Relaxed structures from a DFT study of Li on Ga's site next to interstitial F in GaN (P63mc)

They can include metastable forms and reference structures, such as a clean host or a free molecule. Learned potentials proposed many of the starting structures, and made any amorphous part.

A periodic cell (FGa149LiN150, charge -1), relaxed in r2SCAN:
301
Lattice="15.919 0 0 -7.9595 13.7863 0 0 0 15.5531" pbc="T T T"
Ga 9.553 1.837 -0.001
Ga 1.598 4.495 0.057
Ga -0.106 7.413 0.139
Ga 3.274 7.397 0.057
N -0.002 1.838 1.95
N 4.774 10.111 1.95
N 3.185 1.837 1.95
N 6.369 1.837 1.952
N 9.552 1.838 1.954
N 12.734 1.837 1.952
N -1.592 4.599 1.959
N 1.594 4.581 2
N 4.776 4.595 1.955
N 7.961 4.595 1.952
N 11.142 4.595 1.953
N -3.192 7.353 1.953
N 3.197 7.358 2.001
N 6.369 7.352 1.95
N 9.549 7.355 1.953
N -4.779 10.112 1.951
N -1.596 10.116 1.953
N 1.588 10.108 1.959
N 7.958 10.111 1.95
N -6.369 12.867 1.95
N -3.187 12.868 1.953
N -0.001 12.868 1.953
N 3.184 12.868 1.952
N 6.368 12.867 1.952
N -0.034 7.372 2.059
Ga 1.591 0.919 2.587
Ga 4.776 0.919 2.59
Ga 7.96 0.919 2.592
Ga 11.143 0.919 2.591
Ga 14.326 0.918 2.589
Ga -0.01 3.669 2.609
Ga 3.194 3.668 2.61
Ga 6.37 3.675 2.589
Ga 9.551 3.676 2.592
Ga 12.733 3.675 2.589
Ga -1.621 6.427 2.631
Ga 1.587 6.436 2.617
Ga 4.788 6.428 2.61
Ga 7.96 6.433 2.59
Ga 11.137 6.434 2.59
Ga -3.188 9.193 2.589
Ga -0.009 9.219 2.631
Ga 3.184 9.203 2.609
Ga 6.367 9.191 2.587
Ga 9.549 9.192 2.59
Ga -4.778 11.949 2.59
Ga 4.776 11.949 2.589
Ga 7.959 11.948 2.59
Ga -1.595 11.953 2.59
Ga 1.592 11.951 2.589
N 1.591 0.918 4.54
N 4.776 0.919 4.543
N 7.96 0.919 4.545
N 11.143 0.919 4.544
N 14.325 0.918 4.542
N 6.371 3.674 4.541
N 9.551 3.675 4.545
N 12.73 3.673 4.541
N 7.96 6.433 4.543
N 11.138 6.432 4.543
N -3.188 9.193 4.541
N 6.368 9.192 4.54
N 9.55 9.191 4.544
N -4.777 11.949 4.544
N 4.775 11.95 4.542
N 7.959 11.948 4.544
N -1.594 11.953 4.543
N 1.592 11.954 4.541
N -0.004 3.673 4.555
N 3.188 3.673 4.556
N -1.605 6.43 4.571
N 1.591 6.434 4.56
N 4.781 6.432 4.556
N -0.003 9.204 4.571
N 3.185 9.196 4.555
Ga -0.001 1.833 5.186
Ga 3.183 1.833 5.186
Ga 6.368 1.838 5.185
Ga 9.551 1.838 5.186
Ga 12.734 1.837 5.185
Ga -1.6 4.587 5.19
Ga 1.592 4.593 5.191
Ga 4.781 4.592 5.187
Ga 7.96 4.595 5.185
Ga 11.142 4.595 5.186
Ga -3.196 7.358 5.19
Ga -0.004 7.354 5.191
Ga 3.185 7.354 5.191
Ga 6.372 7.355 5.186
Ga 9.549 7.353 5.186
Ga -4.778 10.111 5.186
Ga -1.603 10.118 5.19
Ga 1.595 10.12 5.19
Ga 4.78 10.113 5.186
Ga 7.959 10.11 5.185
Ga -6.369 12.867 5.185
Ga -3.185 12.869 5.186
Ga -0.001 12.868 5.186
Ga 3.184 12.868 5.185
Ga 6.367 12.867 5.185
N 0 1.831 7.132
N 3.183 1.831 7.132
N 6.368 1.837 7.136
N 9.552 1.838 7.138
N 12.735 1.837 7.137
N -1.599 4.587 7.128
N 1.592 4.593 7.136
N 4.782 4.591 7.128
N 7.96 4.595 7.136
N 11.143 4.595 7.137
N -3.195 7.359 7.133
N -0.002 7.353 7.137
N 3.186 7.354 7.136
N 6.374 7.356 7.132
N 9.55 7.353 7.137
N -4.778 10.111 7.138
N -1.603 10.117 7.133
N 1.596 10.12 7.128
N 4.782 10.113 7.132
N 7.959 10.11 7.137
N -6.368 12.867 7.137
N -3.185 12.868 7.137
N -0.001 12.867 7.137
N 3.184 12.868 7.137
N 6.368 12.867 7.136
Ga 1.592 0.919 7.782
Ga 4.775 0.919 7.78
Ga 7.959 0.918 7.779
Ga 11.144 0.918 7.779
Ga 14.327 0.918 7.78
Ga -0.005 3.672 7.769
Ga 3.189 3.672 7.768
Ga 6.369 3.675 7.78
Ga 9.552 3.677 7.779
Ga 12.734 3.675 7.782
Ga -1.603 6.428 7.757
Ga 1.593 6.432 7.791
Ga 4.781 6.43 7.768
Ga 7.959 6.434 7.78
Ga 11.141 6.434 7.782
Ga -3.185 9.191 7.785
Ga -0.001 9.203 7.757
Ga 3.185 9.197 7.769
Ga 6.367 9.19 7.782
Ga 9.55 9.191 7.78
Ga -4.776 11.948 7.78
Ga -1.594 11.949 7.782
Ga 1.592 11.949 7.782
Ga 4.776 11.948 7.78
Ga 7.959 11.948 7.779
N 1.592 0.92 9.732
N 4.779 0.916 9.729
N 7.961 0.919 9.73
N 11.144 0.919 9.73
N 14.325 0.916 9.729
N -0.017 3.664 9.703
N 3.203 3.663 9.701
N 6.373 3.673 9.729
N 9.552 3.675 9.73
N 12.731 3.673 9.731
N -1.621 6.418 9.685
N 1.594 6.432 9.734
N 4.796 6.423 9.701
N 7.963 6.432 9.729
N 11.139 6.432 9.731
N -3.182 9.19 9.734
N -0.001 9.223 9.685
N 3.185 9.211 9.703
N 6.367 9.19 9.732
N 9.551 9.191 9.731
N -4.776 11.948 9.731
N 7.96 11.948 9.731
N -1.593 11.952 9.731
N 1.593 11.953 9.731
N 4.777 11.951 9.729
Ga -0.039 7.375 10.314
Ga -0.002 1.843 10.377
Ga 3.187 1.842 10.376
Ga 6.368 1.838 10.371
Ga 9.552 1.837 10.369
Ga 12.736 1.838 10.372
Ga -1.588 4.6 10.366
Ga 1.594 4.559 10.357
Ga 4.774 4.596 10.366
Ga 7.96 4.595 10.371
Ga 11.145 4.595 10.372
Ga -3.179 7.347 10.378
Ga 6.366 7.347 10.376
Ga 3.216 7.369 10.357
Ga 9.551 7.351 10.372
Ga -4.773 10.108 10.373
Ga -1.585 10.109 10.378
Ga 1.59 10.104 10.366
Ga 4.77 10.109 10.377
Ga 7.957 10.108 10.372
Ga -6.368 12.869 10.372
Ga -3.183 12.868 10.372
Ga 0 12.866 10.372
Ga 3.184 12.866 10.372
Ga 6.367 12.868 10.372
N 1.6 4.471 12.242
N -0.153 7.441 12.171
N 3.296 7.408 12.242
N -0.015 1.823 12.326
N 3.202 1.818 12.325
N 6.374 1.836 12.324
N 9.553 1.837 12.322
N 12.732 1.839 12.325
N -1.592 4.598 12.321
N 4.783 4.591 12.318
N 7.964 4.59 12.324
N 11.142 4.591 12.325
Li 1.61 6.423 12.275
N -3.212 7.347 12.329
N 6.394 7.347 12.325
N 9.551 7.351 12.324
N -4.778 10.111 12.325
N -1.601 10.136 12.329
N 1.589 10.108 12.321
N 4.781 10.13 12.326
N 7.96 10.11 12.324
N -6.368 12.866 12.324
N -3.183 12.868 12.324
N 0.003 12.87 12.325
N 3.181 12.869 12.325
N 6.366 12.868 12.323
Ga 1.592 0.929 12.949
Ga 0.036 3.701 12.931
Ga 3.157 3.693 12.931
Ga 4.747 6.448 12.931
Ga -1.553 6.46 12.929
Ga -0.004 9.144 12.929
Ga 3.181 9.147 12.931
Ga 6.359 9.185 12.949
Ga 4.78 0.917 12.958
Ga 7.963 0.918 12.959
Ga 11.143 0.919 12.959
Ga 14.326 0.919 12.958
Ga 6.362 3.679 12.956
Ga 9.554 3.674 12.959
Ga 12.747 3.683 12.956
Ga 7.963 6.431 12.958
Ga 11.14 6.432 12.959
Ga -3.176 9.186 12.95
Ga 9.551 9.189 12.957
Ga -4.775 11.949 12.957
Ga 1.592 11.934 12.956
Ga 4.775 11.949 12.958
Ga 7.958 11.949 12.957
Ga -1.592 11.952 12.959
F 1.206 6.657 13.948
N 1.592 0.92 14.912
N 4.783 0.915 14.916
N 7.963 0.918 14.915
N 11.143 0.919 14.915
N 14.323 0.917 14.915
N 0.003 3.678 14.912
N 3.189 3.67 14.911
N 6.369 3.675 14.915
N 9.553 3.673 14.915
N 12.741 3.679 14.916
N -1.583 6.443 14.921
N 4.784 6.431 14.911
N 7.967 6.429 14.916
N 11.14 6.429 14.917
N -3.184 9.191 14.914
N -0.004 9.178 14.921
N 3.183 9.187 14.912
N 6.367 9.19 14.912
N 9.551 9.19 14.914
N -4.776 11.949 14.914
N 1.592 11.941 14.916
N 7.959 11.948 14.913
N -1.59 11.953 14.917
N 4.775 11.952 14.915
N 1.596 6.431 15.363
Ga -0.005 1.835 15.542
Ga 3.192 1.831 15.543
Ga 12.735 1.84 15.549
Ga -1.585 4.603 15.548
Ga 4.775 4.596 15.547
Ga -3.191 7.349 15.545
Ga 6.378 7.349 15.543
Ga -4.776 10.11 15.547
Ga -1.593 10.117 15.545
Ga 1.588 10.099 15.548
Ga 4.776 10.115 15.542
Ga 7.958 10.109 15.547
Ga -6.368 12.868 15.547
Ga 3.182 12.866 15.549
Ga 6.371 1.838 15.55
Ga 7.961 4.592 15.55
Ga 11.145 4.593 15.55
Ga 9.552 7.352 15.551
Ga -3.183 12.866 15.551
Ga 0.003 12.866 15.55
Ga 6.367 12.867 15.551

A periodic cell (FGa149LiN150, charge -2, net moment 1 μB), relaxed in r2SCAN:
301
Lattice="15.919 0 0 -7.9595 13.7863 0 0 0 15.5531" pbc="T T T"
Ga 1.591 4.48 0.021
Ga -0.021 7.395 0.019
Ga 3.204 7.395 0.019
Ga -1.617 10.135 0.01
Ga 4.799 10.135 0.01
Ga -3.187 12.873 -0.001
Ga 6.37 12.873 -0.001
N -3.191 7.355 1.948
N 6.374 7.355 1.948
N -0.003 1.833 1.952
N 3.186 1.833 1.952
N 6.367 1.839 1.953
N 9.551 1.84 1.954
N 12.735 1.839 1.953
N -1.593 4.598 1.951
N 1.591 4.558 1.994
N 4.776 4.598 1.951
N 7.961 4.595 1.952
N 11.141 4.595 1.952
N -0.031 7.376 2
N 3.214 7.376 2
N 9.551 7.356 1.953
N -4.781 10.113 1.952
N -1.61 10.127 1.97
N 1.591 10.116 1.959
N 4.793 10.127 1.97
N 7.964 10.113 1.952
N -6.368 12.868 1.954
N -3.189 12.872 1.956
N -0.003 12.872 1.953
N 3.185 12.872 1.953
N 6.372 12.872 1.956
Ga 1.591 0.921 2.59
Ga 4.775 0.92 2.593
Ga 7.959 0.92 2.591
Ga 11.143 0.92 2.591
Ga 14.327 0.92 2.593
Ga -0.012 3.668 2.601
Ga 3.194 3.668 2.601
Ga 6.366 3.679 2.585
Ga 9.551 3.677 2.591
Ga 12.735 3.679 2.585
Ga -1.601 6.438 2.599
Ga 1.591 6.441 2.556
Ga 4.784 6.438 2.599
Ga 7.96 6.435 2.586
Ga 11.142 6.435 2.586
Ga -3.19 9.193 2.59
Ga -0.009 9.209 2.597
Ga 3.192 9.209 2.597
Ga 6.372 9.193 2.59
Ga 9.551 9.193 2.592
Ga -4.778 11.949 2.592
Ga 7.96 11.949 2.592
Ga -1.597 11.957 2.596
Ga 1.591 11.951 2.586
Ga 4.779 11.957 2.596
N 1.591 0.919 4.545
N 4.775 0.92 4.547
N 7.959 0.921 4.545
N 11.142 0.921 4.545
N 14.326 0.92 4.547
N -0.006 3.671 4.549
N 3.188 3.671 4.549
N 6.371 3.674 4.539
N 9.551 3.676 4.544
N 12.73 3.674 4.539
N 1.591 6.433 4.527
N 7.962 6.432 4.54
N 11.139 6.432 4.54
N -3.19 9.193 4.543
N -0.004 9.202 4.55
N 3.187 9.202 4.55
N 6.373 9.193 4.543
N 9.551 9.192 4.546
N -4.777 11.949 4.548
N 7.959 11.949 4.548
N -1.595 11.956 4.548
N 1.591 11.958 4.541
N 4.777 11.956 4.548
N -1.602 6.43 4.55
N 4.785 6.43 4.55
Ga 0 1.838 5.19
Ga 3.183 1.838 5.19
Ga 6.367 1.839 5.185
Ga 9.551 1.838 5.185
Ga 12.734 1.839 5.185
Ga -1.596 4.592 5.181
Ga 1.591 4.6 5.172
Ga 4.779 4.592 5.181
Ga 7.959 4.596 5.182
Ga 11.143 4.596 5.182
Ga -3.19 7.355 5.181
Ga 0.001 7.354 5.168
Ga 3.181 7.354 5.168
Ga 6.373 7.355 5.181
Ga 9.551 7.352 5.184
Ga -4.777 10.11 5.189
Ga -1.598 10.114 5.182
Ga 1.591 10.118 5.176
Ga 4.78 10.114 5.182
Ga 7.959 10.11 5.189
Ga -6.368 12.868 5.188
Ga -3.185 12.869 5.19
Ga 0 12.869 5.187
Ga 3.183 12.869 5.187
Ga 6.368 12.869 5.19
N 0 1.835 7.138
N 3.182 1.835 7.138
N 6.368 1.835 7.136
N 9.551 1.837 7.138
N 12.734 1.835 7.137
N -1.596 4.584 7.123
N 1.591 4.593 7.12
N 4.779 4.584 7.123
N 7.959 4.594 7.134
N 11.142 4.594 7.134
N -3.195 7.357 7.125
N -0.004 7.353 7.116
N 3.187 7.353 7.116
N 6.378 7.357 7.125
N 9.551 7.353 7.135
N -4.778 10.11 7.141
N -1.602 10.115 7.127
N 1.591 10.119 7.117
N 4.784 10.115 7.127
N 7.96 10.11 7.141
N -6.368 12.867 7.14
N -3.186 12.868 7.141
N -0.002 12.867 7.138
N 3.184 12.867 7.138
N 6.368 12.868 7.141
Ga -1.6 6.428 7.749
Ga 4.783 6.428 7.749
Ga 1.591 0.921 7.785
Ga 4.774 0.92 7.783
Ga 7.958 0.916 7.781
Ga 11.143 0.916 7.781
Ga 14.328 0.92 7.783
Ga 0.002 3.68 7.777
Ga 3.18 3.68 7.777
Ga 6.366 3.675 7.779
Ga 9.551 3.676 7.778
Ga 12.735 3.675 7.779
Ga 1.591 6.434 7.772
Ga 7.958 6.434 7.78
Ga 11.143 6.434 7.78
Ga -3.182 9.189 7.784
Ga 0 9.196 7.756
Ga 3.183 9.196 7.756
Ga 6.364 9.189 7.784
Ga 9.551 9.19 7.782
Ga -4.776 11.948 7.783
Ga -1.593 11.944 7.784
Ga 1.591 11.944 7.781
Ga 4.776 11.944 7.784
Ga 7.959 11.948 7.783
N 1.591 0.919 9.733
N 4.775 0.918 9.731
N 7.959 0.915 9.731
N 11.142 0.915 9.731
N 14.327 0.918 9.731
N -0.004 3.676 9.717
N 3.186 3.676 9.717
N 6.373 3.668 9.727
N 9.551 3.672 9.729
N 12.728 3.668 9.727
N -1.625 6.411 9.673
N 1.591 6.438 9.703
N 4.808 6.411 9.673
N 7.964 6.43 9.726
N 11.138 6.43 9.726
N -3.181 9.188 9.732
N 0 9.212 9.683
N 3.183 9.212 9.683
N 6.363 9.188 9.732
N 9.551 9.19 9.732
N -4.777 11.947 9.733
N -1.594 11.946 9.732
N 1.591 11.95 9.727
N 4.777 11.946 9.732
N 7.959 11.947 9.733
Ga -0.034 7.359 10.326
Ga 3.217 7.359 10.326
Ga 0 1.849 10.377
Ga 3.183 1.849 10.377
Ga 6.368 1.835 10.372
Ga 9.551 1.834 10.37
Ga 12.734 1.835 10.372
Ga -1.59 4.598 10.362
Ga 1.591 4.61 10.405
Ga 4.773 4.598 10.362
Ga 7.958 4.594 10.37
Ga 11.143 4.594 10.37
Ga -3.177 7.344 10.376
Ga 6.359 7.344 10.376
Ga 9.551 7.349 10.372
Ga -4.771 10.105 10.375
Ga -1.576 10.097 10.392
Ga 1.591 10.095 10.368
Ga 4.758 10.097 10.392
Ga 7.953 10.105 10.375
Ga -6.368 12.869 10.375
Ga -3.181 12.865 10.375
Ga 0 12.859 10.374
Ga 3.182 12.859 10.374
Ga 6.364 12.865 10.375
N -0.214 7.411 12.164
N 3.396 7.411 12.164
N -0.012 1.827 12.324
N 3.194 1.827 12.324
N 6.374 1.831 12.324
N 9.551 1.833 12.322
N 12.728 1.832 12.324
N 1.591 4.538 12.305
N -1.607 4.579 12.313
N 4.79 4.579 12.313
N 7.965 4.587 12.323
N 11.137 4.587 12.323
N -3.235 7.346 12.323
N 6.417 7.346 12.323
N 9.551 7.351 12.323
N -4.777 10.111 12.325
N -1.592 10.126 12.334
N 1.591 10.111 12.31
N 4.774 10.126 12.334
N 7.96 10.111 12.325
N -6.368 12.867 12.326
N -3.184 12.869 12.325
N 0.001 12.867 12.325
N 3.182 12.867 12.325
N 6.367 12.869 12.325
Li 1.591 6.525 12.592
Ga 0.027 3.704 12.937
Ga 3.155 3.704 12.937
Ga -1.589 6.44 12.92
Ga 4.772 6.44 12.92
Ga 1.591 0.929 12.952
Ga 4.775 0.918 12.957
Ga 7.96 0.911 12.961
Ga 11.141 0.911 12.961
Ga 14.326 0.918 12.957
Ga 6.363 3.674 12.956
Ga 9.551 3.669 12.959
Ga 12.738 3.674 12.956
Ga 7.97 6.429 12.961
Ga 11.132 6.429 12.961
Ga 0.034 9.097 12.968
Ga 3.148 9.097 12.968
Ga -3.167 9.185 12.95
Ga 6.35 9.185 12.95
Ga 9.551 9.189 12.956
Ga -4.774 11.947 12.958
Ga -1.591 11.939 12.962
Ga 1.591 11.922 12.953
Ga 4.773 11.939 12.962
Ga 7.956 11.947 12.958
F 1.591 7.799 13.812
N 1.591 0.916 14.914
N 4.781 0.917 14.914
N 7.96 0.922 14.917
N 11.142 0.922 14.917
N 14.321 0.917 14.914
N -0.014 3.652 14.909
N 3.197 3.652 14.909
N 6.365 3.679 14.915
N 9.551 3.675 14.915
N 12.736 3.679 14.915
N -1.584 6.44 14.901
N 4.767 6.44 14.901
N 7.962 6.431 14.918
N 11.14 6.431 14.918
N -3.196 9.194 14.915
N 6.378 9.194 14.915
N 9.551 9.189 14.913
N -4.778 11.949 14.916
N 7.96 11.949 14.916
N -1.602 11.969 14.92
N 1.591 11.952 14.914
N 4.785 11.969 14.92
N -0.056 9.24 14.96
N 3.238 9.24 14.96
Ga -0.009 1.827 15.545
Ga 3.192 1.827 15.545
Ga 6.367 1.841 15.549
Ga 12.734 1.841 15.549
Ga -1.582 4.607 15.541
Ga 4.765 4.607 15.541
Ga 7.957 4.595 15.549
Ga 11.144 4.595 15.549
N 1.591 6.353 15.454
Ga -3.178 7.354 15.539
Ga 6.36 7.353 15.539
Ga -4.779 10.108 15.547
Ga 1.591 10.1 15.541
Ga 7.962 10.108 15.547
Ga -6.368 12.867 15.55
Ga 0 12.865 15.548
Ga 3.182 12.865 15.548
Ga 9.551 1.838 15.551
Ga 9.551 7.352 15.551

A periodic cell (FGa149LiN150, charge -3), relaxed in r2SCAN:
301
Lattice="15.919 0 0 -7.9595 13.7863 0 0 0 15.5531" pbc="T T T"
Ga 1.591 4.555 0.031
Ga 9.55 7.352 0
Ga -1.62 10.127 0.016
Ga 4.801 10.127 0.016
Ga -3.188 12.873 0
Ga 6.369 12.873 0
N -0.006 1.823 1.957
N 3.187 1.823 1.957
N 6.367 1.836 1.955
N 9.55 1.839 1.954
N 12.733 1.836 1.955
N 1.59 4.531 2.014
N -1.594 4.591 1.954
N 4.775 4.591 1.954
N 7.96 4.594 1.954
N 11.14 4.594 1.954
N -3.194 7.354 1.951
N -0.03 7.366 1.973
N 3.211 7.366 1.973
N 6.375 7.354 1.951
N 9.55 7.355 1.957
N -4.783 10.112 1.955
N -1.616 10.126 1.977
N 1.591 10.114 1.952
N 4.797 10.126 1.977
N 7.964 10.112 1.955
N -6.369 12.865 1.957
N -3.19 12.869 1.958
N -0.003 12.869 1.952
N 3.184 12.869 1.952
N 6.371 12.869 1.958
Ga 1.59 6.424 2.501
Ga 1.591 0.919 2.592
Ga 4.774 0.917 2.593
Ga 7.958 0.917 2.588
Ga 11.142 0.917 2.588
Ga 14.326 0.917 2.593
Ga -0.007 3.662 2.603
Ga 3.188 3.662 2.603
Ga 6.363 3.678 2.585
Ga 9.55 3.676 2.59
Ga 12.737 3.678 2.585
Ga -1.592 6.438 2.584
Ga 4.773 6.438 2.584
Ga 7.957 6.434 2.586
Ga 11.143 6.434 2.586
Ga -3.191 9.19 2.592
Ga -0.008 9.192 2.574
Ga 3.189 9.192 2.574
Ga 6.372 9.19 2.592
Ga 9.55 9.192 2.593
Ga -4.778 11.947 2.593
Ga 1.591 11.941 2.58
Ga 7.959 11.947 2.593
Ga -1.597 11.953 2.595
Ga 4.778 11.953 2.595
N 1.591 0.917 4.549
N 4.776 0.917 4.549
N 7.959 0.921 4.544
N 11.141 0.921 4.544
N 14.324 0.917 4.549
N 6.372 3.673 4.54
N 9.55 3.675 4.545
N 12.728 3.673 4.54
N -1.603 6.428 4.543
N 1.591 6.429 4.505
N 4.784 6.428 4.543
N 7.962 6.432 4.542
N 11.138 6.432 4.542
N -3.192 9.191 4.545
N -0.005 9.199 4.537
N 3.186 9.199 4.537
N 6.373 9.191 4.545
N 9.55 9.191 4.549
N -4.778 11.948 4.55
N 7.959 11.948 4.55
N -1.596 11.955 4.548
N 1.591 11.957 4.537
N 4.777 11.955 4.548
N -0.011 3.666 4.555
N 3.192 3.666 4.555
Ga -0.002 1.837 5.192
Ga 3.183 1.837 5.192
Ga 6.366 1.839 5.185
Ga 9.55 1.838 5.184
Ga 12.734 1.839 5.185
Ga -1.596 4.593 5.179
Ga 1.59 4.603 5.16
Ga 4.777 4.593 5.179
Ga 7.958 4.596 5.183
Ga 11.142 4.596 5.183
Ga 0.007 7.348 5.152
Ga 3.174 7.348 5.152
Ga -3.186 7.352 5.179
Ga 6.367 7.352 5.179
Ga 9.55 7.351 5.185
Ga -4.777 10.109 5.191
Ga -1.594 10.109 5.176
Ga 1.59 10.111 5.166
Ga 4.775 10.109 5.176
Ga 7.958 10.109 5.191
Ga -6.369 12.868 5.19
Ga -3.185 12.868 5.191
Ga -0.001 12.868 5.181
Ga 3.182 12.868 5.181
Ga 6.366 12.868 5.191
N -0.001 1.834 7.141
N 3.182 1.834 7.141
N 6.366 1.838 7.137
N 9.55 1.839 7.136
N 12.734 1.838 7.137
N -1.598 4.586 7.122
N 1.591 4.594 7.113
N 4.779 4.586 7.122
N 7.959 4.595 7.135
N 11.141 4.595 7.135
N -3.194 7.357 7.124
N -0.004 7.352 7.105
N 3.185 7.352 7.105
N 6.375 7.357 7.124
N 9.55 7.353 7.136
N -4.778 10.111 7.142
N -1.601 10.114 7.123
N 1.59 10.119 7.11
N 4.782 10.114 7.123
N 7.959 10.111 7.142
N -6.369 12.867 7.143
N -3.187 12.868 7.142
N -0.005 12.871 7.13
N 3.186 12.871 7.13
N 6.368 12.868 7.142
Ga 1.59 0.922 7.788
Ga 4.772 0.921 7.785
Ga 7.957 0.918 7.78
Ga 11.143 0.918 7.78
Ga 14.328 0.921 7.785
Ga 0.003 3.684 7.776
Ga 3.178 3.684 7.776
Ga 6.363 3.678 7.78
Ga 9.55 3.678 7.78
Ga 12.737 3.678 7.78
Ga -1.595 6.43 7.752
Ga 1.59 6.435 7.767
Ga 4.776 6.43 7.752
Ga 7.956 6.435 7.781
Ga 11.144 6.435 7.781
Ga -3.18 9.189 7.782
Ga 0 9.191 7.754
Ga 3.181 9.191 7.754
Ga 6.361 9.189 7.782
Ga 9.55 9.19 7.784
Ga -4.777 11.948 7.786
Ga -1.592 11.944 7.781
Ga 1.591 11.949 7.767
Ga 4.773 11.944 7.781
Ga 7.958 11.948 7.786
N 1.591 0.922 9.736
N 4.773 0.92 9.733
N 7.957 0.923 9.728
N 11.143 0.923 9.728
N 14.327 0.92 9.733
N -0.004 3.679 9.714
N 3.185 3.679 9.714
N 6.372 3.672 9.727
N 9.55 3.676 9.729
N 12.728 3.672 9.727
N -1.621 6.414 9.674
N 1.59 6.439 9.695
N 4.802 6.414 9.674
N 7.962 6.433 9.727
N 11.138 6.433 9.727
N -3.182 9.19 9.73
N 0 9.208 9.679
N 3.181 9.208 9.679
N 6.363 9.19 9.73
N 9.55 9.192 9.734
N -4.778 11.949 9.735
N -1.594 11.949 9.728
N 4.775 11.949 9.728
N 7.959 11.949 9.735
N 1.59 11.971 9.704
Ga 1.591 10.115 10.345
Ga 6.365 1.84 10.374
Ga 9.55 1.838 10.37
Ga 12.735 1.841 10.374
Ga 0 1.857 10.382
Ga 3.181 1.857 10.382
Ga -1.587 4.602 10.366
Ga 1.59 4.622 10.414
Ga 4.768 4.602 10.366
Ga 7.956 4.598 10.372
Ga 11.144 4.598 10.372
Ga -3.171 7.346 10.378
Ga 6.352 7.346 10.378
Ga -0.02 7.352 10.355
Ga 3.201 7.352 10.355
Ga 9.55 7.35 10.374
Ga -4.769 10.106 10.377
Ga -1.573 10.097 10.388
Ga 4.754 10.097 10.388
Ga 7.95 10.106 10.377
Ga -6.369 12.872 10.379
Ga -3.181 12.867 10.377
Ga 0 12.865 10.37
Ga 3.181 12.865 10.37
Ga 6.362 12.867 10.377
N -0.228 7.41 12.183
N 3.409 7.41 12.183
N -0.013 1.829 12.327
N 3.194 1.829 12.327
N 6.37 1.838 12.325
N 9.55 1.839 12.323
N 12.73 1.838 12.325
N 1.591 4.526 12.297
N -1.608 4.578 12.314
N 4.789 4.578 12.314
N 7.964 4.59 12.324
N 11.136 4.59 12.324
N -3.244 7.35 12.322
N 6.425 7.35 12.322
N 9.55 7.353 12.323
N -4.779 10.114 12.326
N -1.602 10.138 12.327
N 4.783 10.138 12.327
N 7.96 10.114 12.326
N 1.59 10.184 12.255
N -6.369 12.87 12.328
N -3.187 12.873 12.326
N -0.008 12.886 12.32
N 3.189 12.886 12.32
N 6.368 12.873 12.326
Ga -1.598 6.44 12.931
Ga 4.779 6.44 12.931
Li 1.59 6.489 12.936
Ga 1.59 11.95 12.942
Ga 1.591 0.935 12.956
Ga 4.772 0.923 12.961
Ga 7.956 0.921 12.962
Ga 11.144 0.921 12.962
Ga 14.328 0.923 12.961
Ga 0.032 3.711 12.952
Ga 3.149 3.711 12.952
Ga 6.359 3.678 12.96
Ga 9.55 3.674 12.961
Ga 12.741 3.678 12.96
Ga 7.97 6.433 12.965
Ga 11.13 6.433 12.965
Ga 0.043 9.123 12.956
Ga 3.138 9.123 12.956
Ga -3.165 9.186 12.952
Ga 6.346 9.186 12.952
Ga 9.55 9.191 12.958
Ga -4.775 11.95 12.96
Ga -1.592 11.944 12.962
Ga 4.773 11.944 12.962
Ga 7.956 11.95 12.96
F 1.591 8.13 13.662
N 1.591 0.915 14.917
N 4.778 0.917 14.917
N 7.959 0.921 14.918
N 11.141 0.921 14.918
N 14.322 0.917 14.917
N -0.012 3.652 14.919
N 3.193 3.652 14.919
N 6.368 3.675 14.918
N 9.55 3.675 14.917
N 12.732 3.675 14.918
N -1.602 6.433 14.904
N 4.783 6.433 14.904
N 7.964 6.431 14.921
N 11.136 6.431 14.921
N -3.203 9.195 14.915
N 6.384 9.195 14.915
N 9.55 9.19 14.915
N -4.779 11.95 14.918
N 7.96 11.95 14.918
N -1.606 11.968 14.921
N 1.59 11.951 14.907
N 4.787 11.968 14.921
N -0.076 9.238 14.971
N 3.257 9.238 14.971
N 1.59 6.342 15.207
Ga -0.006 1.837 15.548
Ga 3.187 1.837 15.548
Ga -1.578 4.606 15.54
Ga 4.759 4.606 15.54
Ga 7.955 4.596 15.549
Ga 11.145 4.596 15.549
Ga 0.036 7.348 15.52
Ga 3.145 7.348 15.52
Ga -3.173 7.352 15.541
Ga 6.354 7.352 15.541
Ga -4.781 10.108 15.548
Ga 1.59 10.08 15.525
Ga 7.962 10.108 15.548
Ga 0.001 12.859 15.545
Ga 3.18 12.859 15.545
Ga 6.365 1.84 15.55
Ga 9.55 1.837 15.551
Ga 12.735 1.84 15.55
Ga -6.369 12.87 15.551
